Relaxed structures from a DFT study of an N vacancy near the interface of Al2O3 on Al0.25Ga0.75N(0001)

They can include metastable forms and reference structures, such as a clean host or a free molecule. Learned potentials proposed many of the starting structures, and made any amorphous part.

A periodic cell (Al71Ga56H4N74O79, net moment 1 μB), relaxed in r2SCAN:
284
Lattice="11.4785 0 0 -0.4415 11.47 0 -0.3357 -0.4538 23.5157" pbc="T T T"
N 3.499 0.88 0.011
N 5.584 3.177 0.033
N 2.534 3.996 0.12
N 10.954 4.79 0.12
N 7.848 5.492 0.067
N 0.801 10.085 0.058
N 0.361 1.678 0.196
N 8.731 2.396 0.153
N 4.716 6.284 0.205
N 6.927 8.587 0.185
N 3.955 9.32 0.249
N 6.547 0.157 0.307
N 1.739 7.074 0.28
N 10.044 7.839 0.328
N 9.122 10.917 0.33
Al 5.188 1.453 0.712
Ga 2.188 2.173 0.716
Ga 7.355 3.716 0.687
Ga 2.569 10.612 0.745
Ga 10.483 3 0.756
Ga 4.326 4.457 0.767
Ga 1.226 5.246 0.811
Ga 9.574 5.995 0.813
Ga 6.544 6.759 0.782
Al 3.491 7.566 0.845
Ga 10.963 11.337 0.809
Al 8.292 0.715 0.879
Ga 0.358 8.347 0.852
Ga 8.672 9.089 0.902
Al 5.672 9.831 0.855
N 5.193 1.388 2.65
N 2.167 2.156 2.691
N 10.53 2.959 2.715
N 7.406 3.721 2.688
N 4.317 4.48 2.729
N 6.525 6.792 2.739
N 3.401 7.547 2.732
N 5.667 9.885 2.742
N 2.555 10.648 2.7
N 8.252 0.677 2.758
N 1.247 5.29 2.767
N 9.616 6.008 2.767
N 0.398 8.298 2.794
N 8.731 9.089 2.82
N 10.958 11.373 2.756
Al 6.515 0.176 3.331
Al 3.466 0.91 3.293
Ga 5.645 3.187 3.314
Ga 3.875 9.353 3.338
Ga 0.39 1.695 3.371
Ga 8.744 2.469 3.355
Ga 2.553 3.954 3.351
Ga 10.953 4.74 3.384
Ga 7.836 5.497 3.36
Ga 4.754 6.272 3.355
Al 1.687 7.035 3.376
Ga 10.073 7.801 3.385
Ga 6.957 8.573 3.405
Ga 0.813 10.109 3.392
Ga 9.175 10.89 3.399
N 6.547 0.166 5.231
N 3.471 0.837 5.18
N 0.363 1.728 5.347
N 8.799 2.472 5.315
N 5.652 3.211 5.274
N 2.546 3.942 5.315
N 10.93 4.702 5.345
N 7.815 5.541 5.315
N 4.796 6.297 5.317
N 1.667 7.023 5.276
N 10.038 7.835 5.337
N 3.851 9.363 5.289
N 0.83 10.123 5.34
N 6.998 8.555 5.358
N 9.194 10.841 5.355
Ga 8.299 0.677 5.927
Ga 5.202 1.417 5.876
Ga 7.422 3.729 5.914
Ga 4.315 4.489 5.9
Ga 1.226 5.238 5.947
Ga 9.609 6.023 5.925
Al 6.53 6.799 5.91
Ga 3.432 7.568 5.915
Ga 0.35 8.323 5.936
Al 8.743 9.087 5.932
Ga 5.639 9.861 5.905
Al 2.566 10.612 5.898
Ga -0.067 -0.07 5.978
Ga 2.203 2.114 5.987
Al 10.523 2.954 5.954
N 5.168 1.452 7.827
N 4.215 4.477 7.846
N 6.518 6.806 7.799
N 8.754 9.111 7.83
N 2.56 10.61 7.801
N -0.039 0.008 7.945
N 8.28 0.71 7.887
N 10.465 2.92 7.863
N 7.42 3.709 7.87
N 1.23 5.241 7.924
N 9.609 6.02 7.87
N 3.425 7.63 7.869
N 0.338 8.334 7.887
N 5.581 9.877 7.853
Ga 3.323 1.003 8.349
Ga 5.608 3.241 8.432
Ga 4.739 6.296 8.418
Ga 6.956 8.623 8.437
Ga 6.489 0.193 8.494
Al 8.72 2.456 8.468
Al 2.504 3.983 8.539
Ga 10.895 4.725 8.519
Ga 7.831 5.53 8.471
Ga 1.67 7.072 8.507
Ga 10.052 7.802 8.511
Al 3.851 9.393 8.462
Ga 0.806 10.117 8.537
Ga 9.194 10.9 8.508
Al 0.268 1.754 8.645
N 4.754 6.293 10.337
N 3.32 0.93 10.386
N 8.755 2.474 10.354
N 5.587 3.287 10.369
N 2.647 4.011 10.431
N 7.798 5.545 10.421
N 6.922 8.707 10.372
N 3.838 9.432 10.359
N 6.433 0.217 10.454
N 10.857 4.704 10.493
N 1.678 7.043 10.482
N 10.05 7.768 10.459
N 0.829 10.06 10.502
N 9.191 10.889 10.453
N 0.246 1.676 10.569
Ga 7.386 3.724 10.919
Ga 1.212 5.22 10.909
Ga 5.082 1.528 10.983
Ga 2.049 2.248 11.047
Al 4.38 4.58 11
Ga 6.49 6.877 10.958
Ga 3.48 7.616 10.973
Ga 8.73 9.112 11.003
Al 5.578 9.919 10.984
Ga 8.251 0.69 11.069
Al 10.42 2.947 11.083
Ga 0.328 8.271 11.149
Al 2.535 10.636 11.071
Ga -0.09 -0.188 11.212
Ga 9.524 6.021 11.181
H 8.269 0.681 12.603
O 1.149 4.999 12.733
O 6.588 7.351 12.726
O 5.33 9.915 12.725
O 4.715 2.026 12.822
O 7.325 3.374 12.752
O 4.743 4.776 12.759
O 3.863 7.491 12.776
O 9.056 8.964 12.827
O 10.383 2.996 12.899
O 2.589 10.825 12.872
O 1.856 2.429 12.985
O 8.993 6.112 13.016
O -0.255 10.714 13.004
O 0.226 7.879 13.052
Al 5.68 3.382 13.622
Al 8.146 7.65 13.559
Al 0.506 3.566 13.677
Al 5.314 8.306 13.695
Al 8.737 2.862 13.769
Al 3.984 6.048 13.801
Al 0.829 6.381 13.795
Al 4.158 10.753 13.818
Al 3.308 2.163 13.971
Al 10.564 9.187 13.957
Al 1.136 11.16 14.185
O 8.686 1.282 14.625
O -0.371 5.363 14.611
O 2.402 6.176 14.658
O 5.542 0.413 14.81
O 4.144 3.523 14.839
Al 9.328 5.71 14.805
O 6.96 8.568 14.758
O 5.094 6.789 14.919
O 4.229 9.322 14.857
O 3.096 0.685 14.986
O 9.598 7.609 14.992
O 0.437 0.81 15.057
O 6.693 2.914 15.079
O 9.023 3.96 15.071
O 0.757 9.656 15.127
O 9.474 10.197 15.126
Al 10.165 0.451 15.259
Al 7.042 1.087 15.438
O 0.859 3.361 15.408
O 7.516 5.857 15.529
Al 8 9.55 15.85
Al 6.505 7.241 16.012
Al 7.493 4.142 16.188
Al -0.119 4.747 16.339
Al 4.508 0.759 16.352
Al 2.353 6.355 16.428
O 7.259 11.015 16.414
Al 4.027 9.037 16.549
Al 0.551 1.932 16.557
Al 4.344 3.862 16.581
O 2.515 8.105 16.737
O 10.307 1.284 16.784
O 9.742 5.701 16.827
Al 0.992 9.122 16.779
O 0.738 6.147 16.89
Al 9.646 7.482 16.914
O 6.145 1.347 17.038
O 7.984 8.175 16.985
O 3.807 2.269 17.131
O 5.924 4.42 17.226
O 5.308 7.957 17.221
O 3.266 5.116 17.288
O 10.809 8.786 17.304
O 3.95 10.666 17.295
O -0.211 3.413 17.554
O 8.483 3.706 17.673
Al 7.155 0.298 17.938
O 1.507 1.323 17.994
Al 9.606 2.388 17.956
O 1.572 9.811 18.367
Al 9.076 5.253 18.561
O 8.482 1.111 18.656
Al 3.269 2.237 18.815
O 9.725 7.13 18.873
Al 5.067 7.583 18.942
Al 5.888 4.545 19.049
Al 10.272 9.205 18.983
Al 1.517 -0.082 19.104
O 5.896 10.71 19.091
O 2.103 3.593 19.21
Al 2.924 5.222 19.244
O 8.676 10.023 19.206
Al 4.08 10.571 19.214
O -0.635 10.921 19.187
Al 0.274 3.366 19.337
O 4.648 5.919 19.3
O 3.743 8.731 19.267
O 1.688 6.563 19.361
O 3.397 0.528 19.472
O 10.554 2.063 19.485
O 4.789 3.188 19.527
O 10.641 4.848 19.495
Al 1.947 8.367 19.527
Al 9.843 0.391 19.564
O 7.524 5.127 19.574
Al -0.18 6.576 19.695
Al 7.103 9.605 19.722
O 6.497 8.01 19.802
O 0.123 8.431 19.955
O 1.581 -0.345 21.022
O 6.714 1.99 21.218
O 0.544 3.525 21.22
O 3.041 5.038 21.174
O 3.984 10.528 21.189
O 9.291 0.522 21.293
O 2.049 8.585 21.348
O 3.403 2.203 21.427
Al 5.226 2.849 21.416
O 5.791 4.674 21.42
Al 3.182 0.374 21.547
O 8.932 3.765 21.472
Al 7.587 5.043 21.512
O 10.821 6.285 21.462
O 7.229 9.673 21.495
O 8.018 6.838 21.603
O 4.824 7.551 21.595
O 10.015 9.19 21.615
Al 0.472 9.513 21.626
Al 10.591 4.462 21.719
Al 8.333 2.034 21.77
Al 2.237 3.554 21.753
Al 6.625 7.986 21.752
Al 4.467 5.807 21.853
Al 3.673 8.917 21.899
Al 9.628 7.454 22.016
Al 8.744 10.389 22.026
H 0.015 1.201 22.689
H 6.246 -0.32 22.797
H 1.365 6.638 22.775

A periodic cell (Al71Ga56H4N74O79, net moment 1 μB), relaxed in r2SCAN:
284
Lattice="11.4785 0 0 -0.4415 11.47 0 -0.3357 -0.4538 23.5157" pbc="T T T"
N 3.495 0.896 0.011
N 5.584 3.185 0.031
N 2.533 4.013 0.115
N 10.947 4.803 0.107
N 7.845 5.503 0.066
N 0.802 10.104 0.061
N 0.357 1.693 0.192
N 8.726 2.406 0.151
N 4.715 6.304 0.196
N 6.923 8.605 0.187
N 6.539 0.174 0.318
N 1.737 7.097 0.267
N 10.041 7.853 0.327
N 3.95 9.341 0.254
N 9.116 10.932 0.334
Al 5.176 1.468 0.725
Ga 2.183 2.19 0.712
Ga 10.478 3.015 0.75
Ga 7.353 3.728 0.688
Ga 4.332 4.476 0.752
Ga 1.218 5.271 0.787
Ga 9.572 6.008 0.809
Ga 6.542 6.774 0.778
Al 3.488 7.585 0.84
Ga 0.355 8.365 0.849
Ga 2.566 10.636 0.759
Ga 10.959 11.352 0.809
Al 8.285 0.73 0.886
Ga 8.669 9.102 0.903
Al 5.667 9.848 0.862
N 5.17 1.405 2.67
N 2.157 2.187 2.684
N 10.521 2.977 2.706
N 7.404 3.733 2.69
N 4.333 4.506 2.706
N 1.231 5.326 2.736
N 6.527 6.812 2.734
N 3.397 7.573 2.728
N 5.66 9.906 2.749
N 2.55 10.685 2.721
N 8.239 0.695 2.767
N 9.612 6.022 2.764
N 0.392 8.321 2.79
N 8.726 9.103 2.82
N 10.95 11.389 2.754
Al 6.498 0.198 3.347
Al 3.438 0.952 3.336
Ga 5.642 3.201 3.317
Ga 2.555 4.004 3.294
Ga 4.755 6.299 3.343
Ga 3.866 9.38 3.347
Ga 0.382 1.714 3.361
Ga 8.743 2.484 3.361
Ga 10.952 4.755 3.375
Ga 7.832 5.511 3.356
Al 1.681 7.06 3.366
Ga 10.069 7.816 3.381
Ga 6.951 8.592 3.406
Ga 0.807 10.128 3.396
Ga 9.165 10.905 3.396
N 3.394 0.919 5.25
N 2.568 4.053 5.221
N 6.513 0.195 5.251
N 0.345 1.736 5.325
N 8.801 2.481 5.327
N 5.651 3.219 5.278
N 10.932 4.706 5.34
N 7.813 5.549 5.313
N 4.804 6.339 5.301
N 1.662 7.057 5.266
N 10.033 7.842 5.334
N 3.834 9.405 5.299
N 0.822 10.136 5.343
N 6.989 8.575 5.358
N 9.175 10.85 5.352
Ga 8.28 0.686 5.93
Ga 5.151 1.44 5.917
Ga 7.421 3.734 5.916
Ga 4.333 4.528 5.861
Ga 1.228 5.27 5.922
Ga 9.609 6.026 5.917
Al 6.536 6.817 5.905
Ga 3.429 7.596 5.907
Ga 0.345 8.337 5.934
Al 8.736 9.092 5.929
Ga 5.628 9.879 5.915
Al 2.543 10.656 5.926
Ga -0.081 -0.066 5.958
Ga 2.139 2.293 5.985
Al 10.532 2.954 5.959
N 4.288 4.501 7.809
N 6.537 6.804 7.795
N 8.747 9.085 7.827
N 2.55 10.602 7.826
N -0.073 -0.08 7.922
N 8.263 0.701 7.892
N 5.08 1.445 7.873
N 10.549 2.866 7.884
N 7.447 3.685 7.873
N 1.252 5.211 7.906
N 9.621 5.993 7.862
N 3.431 7.625 7.863
N 0.343 8.3 7.886
N 5.576 9.875 7.865
Ga 5.624 3.219 8.435
Al 2.592 3.97 8.405
Ga 4.761 6.305 8.407
Ga 6.955 8.616 8.44
Ga 6.458 0.199 8.506
Al 8.756 2.433 8.471
Ga 10.913 4.704 8.507
Ga 7.839 5.514 8.466
Ga 1.682 7.046 8.501
Ga 10.054 7.779 8.505
Al 3.847 9.385 8.473
Ga 0.805 10.077 8.544
Ga 9.168 10.868 8.502
Ga 3.237 0.953 8.551
Al 0.317 1.6 8.634
N 2.641 3.94 10.332
N 4.761 6.264 10.326
N 8.774 2.456 10.354
N 5.602 3.256 10.373
N 7.809 5.526 10.416
N 6.93 8.684 10.376
N 3.848 9.4 10.373
N 9.206 10.867 10.45
N 6.457 0.195 10.468
N 3.376 0.863 10.545
N 10.874 4.682 10.478
N 1.692 7.01 10.474
N 10.057 7.745 10.453
N 0.845 10.028 10.513
N 0.277 1.656 10.553
Ga 7.4 3.705 10.917
Ga 1.236 5.178 10.872
Ga 5.124 1.501 11.043
Al 4.376 4.543 10.966
Ga 6.497 6.851 10.957
Ga 3.493 7.583 10.973
Ga 8.739 9.09 11.003
Al 5.589 9.897 10.991
Ga 8.274 0.67 11.068
Ga 2.08 2.2 11.072
Al 10.444 2.926 11.068
Ga 0.337 8.236 11.144
Al 2.549 10.575 11.138
Ga 9.537 5.998 11.174
Ga -0.516 11.252 11.213
H 8.306 0.678 12.602
O 4.729 4.751 12.729
O 1.182 4.986 12.707
O 6.597 7.323 12.725
O 5.336 9.89 12.733
O 7.34 3.367 12.753
O 3.872 7.462 12.778
O 9.065 8.945 12.825
O 4.743 2.023 12.865
O 10.403 2.982 12.886
O 2.585 10.752 12.936
O 1.876 2.433 12.991
O 9.008 6.095 13.009
O 0.237 7.864 13.045
O -0.25 10.706 13.007
Al 5.694 3.39 13.626
Al 8.154 7.629 13.557
Al 0.517 3.57 13.674
Al 5.321 8.273 13.698
Al 8.758 2.848 13.759
Al 3.989 6.012 13.8
Al 0.848 6.366 13.776
Al 4.173 10.719 13.84
Al 3.321 2.175 13.993
Al 10.571 9.17 13.96
Al 1.144 11.142 14.198
O 8.691 1.273 14.624
O -0.351 5.335 14.587
O 2.409 6.163 14.655
O 5.549 0.389 14.821
O 4.148 3.56 14.841
Al 9.346 5.695 14.798
O 6.968 8.547 14.755
O 5.105 6.753 14.917
O 4.251 9.289 14.873
O 3.099 0.7 15.005
O 9.618 7.593 14.985
O 0.443 0.794 15.062
O 6.691 2.91 15.086
O 9.036 3.944 15.065
O 0.753 9.637 15.13
O 9.474 10.184 15.123
Al 10.17 0.438 15.261
Al 7.046 1.081 15.438
O 0.874 3.35 15.405
O 7.532 5.846 15.518
Al 7.999 9.538 15.847
Al 6.512 7.222 16.012
Al 7.504 4.136 16.185
Al -0.104 4.738 16.332
Al 4.512 0.758 16.357
Al 2.36 6.355 16.423
O 7.266 11.006 16.416
Al 0.56 1.925 16.553
Al 4.355 3.875 16.587
Al 4.035 9.03 16.565
O 2.521 8.101 16.741
O 10.313 1.281 16.781
O 9.756 5.69 16.814
Al 0.995 9.112 16.781
O 0.742 6.146 16.874
Al 9.657 7.472 16.909
O 6.153 1.343 17.039
O 7.992 8.16 16.979
O 3.821 2.278 17.13
O 5.936 4.432 17.229
O 5.316 7.942 17.222
O 3.272 5.122 17.295
O 10.811 8.781 17.304
O 3.955 10.664 17.299
O -0.203 3.41 17.551
O 8.491 3.705 17.672
Al 7.163 0.295 17.937
O 1.516 1.325 17.991
Al 9.614 2.387 17.952
O 1.573 9.811 18.366
Al 9.083 5.25 18.558
O 8.488 1.112 18.654
Al 3.275 2.242 18.812
O 9.728 7.117 18.862
Al 5.072 7.586 18.947
Al 10.277 9.213 18.977
Al 1.523 -0.078 19.101
Al 5.894 4.552 19.053
O 5.901 10.712 19.093
O 2.108 3.596 19.209
Al 2.926 5.227 19.243
O 8.681 10.024 19.204
Al 4.085 10.575 19.217
O -0.631 10.926 19.183
Al 0.28 3.365 19.335
O 4.651 5.924 19.309
O 3.746 8.735 19.262
O 1.686 6.568 19.358
O 3.402 0.533 19.47
O 10.56 2.064 19.482
O 4.793 3.195 19.526
O 10.646 4.845 19.497
Al 1.948 8.371 19.527
Al 9.847 0.394 19.565
O 7.53 5.133 19.573
Al -0.18 6.579 19.694
Al 7.108 9.61 19.725
O 6.5 8.015 19.806
O 0.119 8.434 19.955
O 1.583 -0.337 21.019
O 6.711 1.99 21.214
O 0.545 3.528 21.217
O 3.04 5.047 21.171
O 3.984 10.536 21.19
O 9.292 0.53 21.292
O 2.048 8.595 21.347
O 3.403 2.211 21.425
Al 5.227 2.854 21.416
O 5.792 4.681 21.418
Al 3.183 0.384 21.548
O 8.928 3.769 21.467
Al 7.588 5.052 21.512
O 10.815 6.293 21.457
O 7.232 9.684 21.497
O 8.016 6.849 21.606
O 4.821 7.567 21.594
O 10.017 9.203 21.62
Al 0.472 9.526 21.628
Al 2.237 3.562 21.749
Al 10.587 4.468 21.705
Al 8.329 2.04 21.769
Al 4.467 5.82 21.843
Al 6.623 7.999 21.757
Al 3.67 8.93 21.906
Al 9.627 7.465 22.016
Al 8.744 10.401 22.032
H 0.011 1.214 22.686
H 6.235 -0.297 22.807
H 1.369 6.673 22.762

A periodic cell (Al71Ga56H4N74O79, charge +1), relaxed in r2SCAN:
284
Lattice="11.4785 0 0 -0.4415 11.47 0 -0.3357 -0.4538 23.5157" pbc="T T T"
N 3.49 0.885 0.02
N 5.577 3.177 0.048
N 2.528 3.998 0.127
N 10.947 4.792 0.119
N 7.841 5.494 0.071
N 0.798 10.089 0.067
N 0.355 1.681 0.204
N 8.723 2.398 0.156
N 4.709 6.288 0.208
N 6.918 8.591 0.188
N 6.535 0.162 0.318
N 1.731 7.077 0.282
N 10.037 7.841 0.331
N 3.945 9.326 0.256
N 9.113 10.921 0.335
Al 5.175 1.457 0.723
Ga 2.181 2.177 0.717
Ga 10.473 3.004 0.749
Ga 7.348 3.718 0.684
Ga 4.322 4.462 0.765
Ga 1.217 5.251 0.804
Ga 9.567 5.998 0.808
Ga 6.538 6.762 0.777
Al 3.483 7.571 0.843
Ga 0.351 8.35 0.849
Ga 2.563 10.62 0.754
Ga 10.954 11.337 0.806
Al 8.281 0.719 0.88
Ga 8.663 9.091 0.898
Al 5.663 9.835 0.856
N 5.17 1.391 2.674
N 2.151 2.166 2.706
N 10.516 2.964 2.714
N 7.398 3.724 2.692
N 4.311 4.488 2.735
N 6.52 6.797 2.738
N 3.393 7.557 2.735
N 5.656 9.891 2.747
N 2.547 10.665 2.723
N 8.237 0.682 2.763
N 1.237 5.298 2.767
N 9.609 6.01 2.767
N 0.39 8.302 2.796
N 8.721 9.089 2.819
N 10.946 11.372 2.759
Al 6.5 0.181 3.334
Al 3.444 0.926 3.318
Ga 0.367 1.695 3.348
Ga 5.639 3.191 3.311
Ga 2.546 3.971 3.333
Ga 4.75 6.285 3.345
Ga 3.866 9.361 3.34
Ga 8.732 2.472 3.351
Ga 10.944 4.744 3.377
Ga 7.828 5.501 3.353
Al 1.679 7.042 3.371
Ga 10.064 7.804 3.376
Ga 6.947 8.578 3.399
Ga 0.804 10.11 3.39
Ga 9.158 10.889 3.387
N 6.52 0.177 5.24
N 3.413 0.886 5.249
N 0.329 1.718 5.341
N 8.79 2.471 5.319
N 5.648 3.213 5.277
N 2.547 3.967 5.317
N 10.926 4.699 5.346
N 7.81 5.543 5.312
N 4.793 6.316 5.309
N 1.662 7.028 5.275
N 10.031 7.834 5.333
N 3.835 9.384 5.298
N 0.821 10.121 5.343
N 9.17 10.837 5.348
N 6.985 8.562 5.355
Ga 8.282 0.677 5.921
Ga 5.185 1.431 5.891
Ga 2.123 2.175 5.909
Al 10.506 2.956 5.945
Ga 7.419 3.733 5.909
Ga 4.333 4.511 5.875
Ga 1.215 5.253 5.939
Ga 9.602 6.024 5.916
Al 6.53 6.807 5.902
Ga 3.427 7.58 5.908
Ga 0.341 8.319 5.929
Al 8.73 9.081 5.923
Ga 5.629 9.865 5.907
Al 2.546 10.622 5.915
Ga 11.385 -0.096 5.953
N 5.137 1.458 7.844
N 4.284 4.507 7.822
N 6.535 6.81 7.793
N 8.747 9.09 7.823
N 2.549 10.625 7.819
N -0.07 -0.068 7.92
N 8.272 0.705 7.886
N 10.504 2.897 7.867
N 7.439 3.702 7.867
N 1.247 5.207 7.922
N 9.618 6.006 7.863
N 3.425 7.631 7.865
N 0.341 8.308 7.882
N 5.576 9.879 7.857
Ga 5.634 3.239 8.438
Ga 4.766 6.324 8.415
Ga 6.954 8.62 8.44
Ga 6.481 0.191 8.501
Ga 3.351 0.963 8.467
Al 8.726 2.446 8.468
Al 2.616 4.066 8.498
Ga 10.898 4.722 8.519
Ga 7.837 5.527 8.47
Ga 1.677 7.063 8.508
Ga 10.051 7.788 8.51
Al 3.85 9.391 8.469
Ga 0.802 10.082 8.541
Ga 9.161 10.864 8.505
Al 0.187 1.627 8.61
N 8.77 2.465 10.348
N 4.759 6.282 10.331
N 3.339 0.908 10.445
N 5.598 3.275 10.369
N 2.643 3.975 10.375
N 7.805 5.537 10.417
N 6.928 8.701 10.373
N 3.844 9.421 10.362
N 9.201 10.882 10.449
N 6.442 0.21 10.458
N 0.287 1.682 10.502
N 10.868 4.696 10.483
N 1.688 7.028 10.476
N 10.054 7.759 10.454
N 0.839 10.041 10.5
Ga 7.399 3.718 10.922
Ga 1.22 5.208 10.898
Ga 5.108 1.52 11.019
Al 4.389 4.567 10.992
Ga 6.497 6.868 10.965
Ga 3.49 7.605 10.978
Ga 8.735 9.102 11.011
Al 5.585 9.911 10.994
Ga 8.262 0.683 11.072
Ga 2.073 2.23 11.081
Al 10.438 2.941 11.067
Al 2.541 10.604 11.101
Ga -0.078 -0.211 11.206
Ga 9.529 6.014 11.185
Ga 0.331 8.251 11.154
H 8.29 0.673 12.604
O 7.329 3.358 12.747
O 4.739 4.765 12.746
O 1.178 4.994 12.718
O 6.598 7.345 12.726
O 5.331 9.912 12.73
O 4.715 2.026 12.833
O 3.874 7.483 12.775
O 9.067 8.952 12.827
O 10.397 2.977 12.878
O 2.587 10.797 12.889
O 1.859 2.431 12.982
O 9.001 6.1 13.011
O 0.236 7.867 13.046
O -0.25 10.717 12.995
Al 5.684 3.38 13.63
Al 8.155 7.639 13.567
Al 0.498 3.584 13.686
Al 5.323 8.299 13.704
Al 8.745 2.846 13.764
Al 3.994 6.038 13.802
Al 0.845 6.373 13.793
Al 4.159 10.745 13.835
Al 3.306 2.167 13.989
Al 10.57 9.175 13.969
Al 1.138 11.15 14.192
O 8.69 1.269 14.62
O -0.356 5.323 14.581
O 2.414 6.169 14.653
O 5.547 0.409 14.814
O 4.148 3.534 14.838
Al 9.34 5.696 14.804
O 6.968 8.561 14.757
O 5.106 6.778 14.917
O 4.24 9.312 14.866
O 3.1 0.678 14.985
O 9.62 7.595 14.983
O 0.441 0.798 15.062
O 6.698 2.909 15.079
O 9.031 3.946 15.061
O 0.748 9.639 15.118
O 9.474 10.188 15.124
Al 10.168 0.442 15.265
Al 7.049 1.081 15.443
O 0.878 3.349 15.407
O 7.528 5.851 15.516
Al 8.001 9.545 15.855
Al 6.514 7.232 16.016
Al 7.499 4.138 16.184
Al -0.106 4.74 16.336
Al 4.517 0.757 16.359
Al 2.362 6.359 16.424
O 7.265 11.012 16.42
Al 0.557 1.927 16.56
Al 4.345 3.867 16.584
Al 4.035 9.036 16.559
O 2.522 8.106 16.734
O 10.31 1.286 16.783
O 9.754 5.688 16.809
O 0.736 6.164 16.848
Al 0.993 9.112 16.776
Al 9.658 7.471 16.913
O 6.152 1.347 17.041
O 7.993 8.161 16.978
O 3.811 2.269 17.124
O 5.928 4.425 17.221
O 5.314 7.95 17.223
O 3.262 5.115 17.29
O 10.808 8.784 17.301
O 3.954 10.666 17.3
O -0.201 3.413 17.554
O 8.488 3.706 17.669
Al 7.158 0.298 17.944
O 1.516 1.323 17.995
Al 9.609 2.387 17.957
O 1.569 9.808 18.365
Al 9.078 5.249 18.56
O 8.485 1.112 18.66
Al 3.261 2.233 18.806
O 9.725 7.111 18.859
Al 5.066 7.582 18.945
Al 5.886 4.545 19.046
Al 10.276 9.214 18.975
Al 1.52 -0.084 19.105
O 5.897 10.71 19.097
O 2.103 3.591 19.214
Al 2.921 5.222 19.246
O 8.678 10.021 19.21
Al 4.082 10.571 19.221
O -0.634 10.926 19.184
Al 0.276 3.364 19.341
O 4.645 5.918 19.303
O 3.741 8.731 19.267
O 1.679 6.562 19.351
O 3.397 0.528 19.477
O 10.557 2.063 19.485
O 4.786 3.188 19.524
O 10.64 4.842 19.501
Al 1.942 8.366 19.526
Al 9.844 0.393 19.569
O 7.522 5.124 19.573
Al -0.186 6.575 19.698
Al 7.104 9.605 19.727
O 6.494 8.01 19.808
O 0.114 8.43 19.955
O 1.579 -0.346 21.025
O 6.705 1.985 21.225
O 0.541 3.522 21.225
O 3.034 5.041 21.178
O 3.98 10.528 21.197
O 9.29 0.525 21.297
O 2.042 8.582 21.349
O 3.402 2.204 21.436
Al 5.219 2.849 21.407
O 5.785 4.672 21.425
Al 3.179 0.376 21.548
O 8.925 3.763 21.474
Al 7.582 5.043 21.508
O 10.814 6.286 21.464
O 7.227 9.674 21.5
O 8.012 6.838 21.607
O 4.817 7.553 21.601
O 10.015 9.193 21.627
Al 0.467 9.514 21.627
Al 10.585 4.462 21.711
Al 8.326 2.033 21.769
Al 2.233 3.554 21.755
Al 6.619 7.989 21.753
Al 4.462 5.808 21.853
Al 3.665 8.917 21.903
Al 9.622 7.456 22.017
Al 8.741 10.392 22.029
H 0.012 1.204 22.697
H 6.229 -0.309 22.807
H 1.359 6.643 22.777
